Relaxed structures: P42/nmc ZrO2(001) on F-43m AlP(100)

5 cells of ZrO2(001) on 4 of AlP(100), with [120] along [01-1]; the film is strained by −3.9% and −3.9% in the plane and +2.1% along its normal. The learned potential PET-MAD placed the film on the substrate, for up to three pairs of terminations. DFT then relaxed up to 6 Å on each side of the interface, with the rest of the substrate held and the rest of the film rigid, and the same atoms of each slab alone.

The strained slab of P42/nmc ZrO2(001) alone (70 O and 35 Zr atoms), relaxed in r2SCAN+rVV10:
105
Lattice="0 7.7267 0 -7.7267 0 0 0 0 32" pbc="T T F"
O -3.386 1.15 6.966
O -6.477 2.696 6.966
O -1.841 4.241 6.966
O -4.931 5.787 6.966
O -0.295 7.332 6.966
Zr -1.841 0.378 7.967
Zr -4.932 1.924 7.967
Zr -0.296 3.469 7.967
Zr -3.387 5.014 7.967
Zr -6.477 6.56 7.967
O -5.702 0.377 8.97
O -1.065 1.922 8.97
O -4.156 3.467 8.97
O -7.247 5.013 8.969
O -2.611 6.558 8.97
O -3.383 1.149 9.646
O -6.474 2.695 9.646
O -1.837 4.24 9.646
O -4.928 5.785 9.646
O -0.292 7.33 9.646
Zr -7.245 1.148 10.674
Zr -2.608 2.693 10.674
Zr -5.699 4.239 10.674
Zr -1.063 5.784 10.674
Zr -4.154 7.329 10.674
O -5.698 0.378 11.726
O -1.062 1.923 11.726
O -4.153 3.469 11.725
O -7.243 5.014 11.725
O -2.608 6.559 11.726
O -3.38 1.15 12.287
O -6.47 2.696 12.287
O -1.834 4.241 12.287
O -4.925 5.786 12.287
O -0.289 7.332 12.287
Zr -1.836 0.374 13.346
Zr -4.927 1.919 13.346
Zr -0.291 3.464 13.346
Zr -3.382 5.01 13.346
Zr -6.472 6.555 13.346
O -5.698 0.373 14.423
O -1.062 1.919 14.423
O -4.153 3.464 14.423
O -7.243 5.009 14.423
O -2.607 6.555 14.423
O -3.381 1.146 14.924
O -6.471 2.691 14.924
O -1.835 4.237 14.924
O -4.926 5.782 14.924
O -0.29 7.327 14.924
Zr -7.243 1.147 16
Zr -2.607 2.692 16
Zr -5.698 4.237 16
Zr -1.062 5.783 16
Zr -4.152 7.328 16
O -5.698 0.374 17.078
O -1.062 1.92 17.078
O -4.153 3.465 17.078
O -7.244 5.01 17.078
O -2.608 6.556 17.078
O -3.38 1.148 17.579
O -6.47 2.694 17.579
O -1.834 4.239 17.579
O -4.925 5.784 17.579
O -0.289 7.33 17.579
Zr -1.836 0.374 18.654
Zr -4.927 1.919 18.654
Zr -0.291 3.464 18.654
Zr -3.382 5.01 18.654
Zr -6.472 6.555 18.654
O -5.697 0.372 19.71
O -1.061 1.918 19.71
O -4.152 3.463 19.71
O -7.242 5.008 19.71
O -2.606 6.554 19.71
O -3.379 1.145 20.274
O -6.47 2.69 20.274
O -1.834 4.236 20.274
O -4.925 5.781 20.274
O -0.289 7.326 20.274
Zr -7.242 1.146 21.325
Zr -2.606 2.691 21.325
Zr -5.697 4.237 21.325
Zr -1.061 5.782 21.325
Zr -4.152 7.327 21.325
O -5.704 0.36 22.352
O -1.068 1.906 22.352
O -4.158 3.451 22.352
O -7.249 4.996 22.352
O -2.613 6.542 22.352
O -3.386 1.133 23.024
O -6.476 2.678 23.024
O -1.84 4.223 23.024
O -4.931 5.769 23.024
O -0.295 7.314 23.024
Zr -1.841 0.361 24.027
Zr -4.931 1.907 24.027
Zr -0.295 3.452 24.027
Zr -3.386 4.997 24.027
Zr -6.477 6.543 24.027
O -5.709 0.363 25.038
O -1.073 1.908 25.038
O -4.163 3.454 25.038
O -7.254 4.999 25.038
O -2.618 6.544 25.038

The interface (28 Al, 70 O, 28 P and 35 Zr atoms), relaxed in r2SCAN+rVV10:
161
Lattice="0 7.7267 0 -7.7267 0 0 0 0 50.4" pbc="T T F"
P -1.931 0.253 6.802
Al -5.791 1.935 6.829
P -1.929 3.616 6.801
P -5.794 4.116 6.802
Al -1.928 5.798 6.829
P -5.792 7.479 6.801
Al -7.725 0 8.209
Al -3.862 3.863 8.209
Al 0 3.86 8.212
Al -3.864 7.724 8.212
P -7.709 1.929 9.602
P -3.88 1.931 9.599
P -3.846 5.792 9.602
P -0.017 5.794 9.599
Al -5.792 1.932 10.976
Al -1.932 1.931 10.952
Al -5.795 5.794 10.952
Al -1.929 5.796 10.976
P -5.795 0 12.329
P -1.932 0 12.329
P -5.795 3.863 12.329
P -1.932 3.863 12.329
Al -3.863 0 13.695
Al 0 0 13.695
Al -3.863 3.863 13.695
Al 0 3.863 13.695
P -3.863 1.932 15.06
P 0 1.932 15.06
P -3.863 5.795 15.06
P 0 5.795 15.06
Al -5.795 1.932 16.426
Al -1.932 1.932 16.426
Al -5.795 5.795 16.426
Al -1.932 5.795 16.426
P -5.795 0 17.792
P -1.932 0 17.792
P -5.795 3.863 17.792
P -1.932 3.863 17.792
Al -7.709 0.022 19.164
Al -3.897 0.009 19.155
Al -7.692 3.837 19.16
Al -3.885 3.859 19.191
P -7.62 5.789 20.475
P -3.95 5.827 20.529
P -7.664 1.931 20.577
P -3.926 1.902 20.576
Al -1.884 5.837 21.685
Al -1.938 1.98 21.854
Al -5.828 5.711 22.049
Al -5.785 1.858 22.093
P -2.456 4.011 23.01
P -1.373 7.713 23.079
P -6.066 3.785 23.461
P -5.665 7.604 23.629
Al -3.394 7.319 23.848
Al -0.569 3.901 24.195
O -1.283 2.633 25.451
O -0.093 5.008 25.566
O -3.201 7.222 25.641
O -3.891 4.443 25.684
O -5.665 2.124 25.95
Zr -5.815 4.394 26.172
Zr -4.959 0.153 26.426
Zr -1.522 6.149 26.487
O -0.246 7.625 26.486
Zr -7.613 1.796 26.611
Zr -2.993 2.974 26.584
O -5.458 6.166 27.371
O -2.14 4.429 27.634
O -3.777 1.36 27.65
O -6.908 3.424 27.759
O -1.323 2.092 28.141
O -4.483 3.776 28.119
O -6.277 0.84 28.174
O -2.717 6.826 28.198
O -0.287 5.718 28.271
Zr -3.719 5.355 29.14
Zr -5.402 2.368 29.23
Zr -0.681 3.922 29.174
Zr -6.84 6.928 29.244
Zr -2.354 0.759 29.306
O -0.701 0.009 30.235
O -5.276 6.149 30.205
O -3.875 1.548 30.323
O -6.927 3.051 30.346
O -2.264 4.637 30.315
O -6.136 0.715 30.826
O -1.526 2.292 30.802
O -4.59 3.851 30.788
O -7.64 5.405 30.803
O -3.021 6.979 30.821
Zr -7.676 1.525 31.879
Zr -3.04 3.07 31.879
Zr -6.13 4.615 31.879
Zr -1.494 6.161 31.879
Zr -4.585 7.706 31.879
O -3.811 1.524 32.957
O -6.901 3.07 32.957
O -2.265 4.615 32.957
O -5.356 6.16 32.957
O -0.72 7.706 32.957
O -6.129 0.752 33.458
O -1.493 2.297 33.458
O -4.584 3.842 33.458
O -7.675 5.388 33.458
O -3.039 6.933 33.458
Zr -2.265 0.752 34.534
Zr -5.356 2.298 34.534
Zr -0.72 3.843 34.534
Zr -3.81 5.388 34.534
Zr -6.901 6.934 34.534
O -3.811 1.525 35.612
O -6.902 3.071 35.612
O -2.266 4.616 35.612
O -5.356 6.161 35.612
O -0.72 7.707 35.612
O -6.128 0.754 36.112
O -1.492 2.299 36.112
O -4.583 3.845 36.112
O -7.674 5.39 36.112
O -3.038 6.935 36.112
Zr -7.676 1.525 37.188
Zr -3.04 3.07 37.188
Zr -6.13 4.615 37.188
Zr -1.494 6.161 37.188
Zr -4.585 7.706 37.188
O -3.809 1.523 38.244
O -6.9 3.069 38.244
O -2.264 4.614 38.244
O -5.355 6.159 38.244
O -0.719 7.705 38.244
O -6.128 0.75 38.807
O -1.492 2.296 38.807
O -4.583 3.841 38.807
O -7.673 5.387 38.807
O -3.037 6.932 38.807
Zr -2.264 0.752 39.858
Zr -5.355 2.297 39.858
Zr -0.719 3.842 39.858
Zr -3.81 5.388 39.858
Zr -6.9 6.933 39.858
O -3.816 1.511 40.886
O -6.907 3.057 40.886
O -2.271 4.602 40.886
O -5.362 6.147 40.886
O -0.726 7.693 40.886
O -6.134 0.738 41.557
O -1.498 2.283 41.557
O -4.589 3.829 41.557
O -7.68 5.374 41.557
O -3.044 6.919 41.557
Zr -7.68 1.512 42.56
Zr -3.044 3.057 42.56
Zr -6.135 4.603 42.56
Zr -1.499 6.148 42.56
Zr -4.589 7.693 42.56
O -3.821 1.514 43.571
O -6.912 3.059 43.571
O -2.276 4.605 43.571
O -5.367 6.15 43.571
O -0.731 7.695 43.571
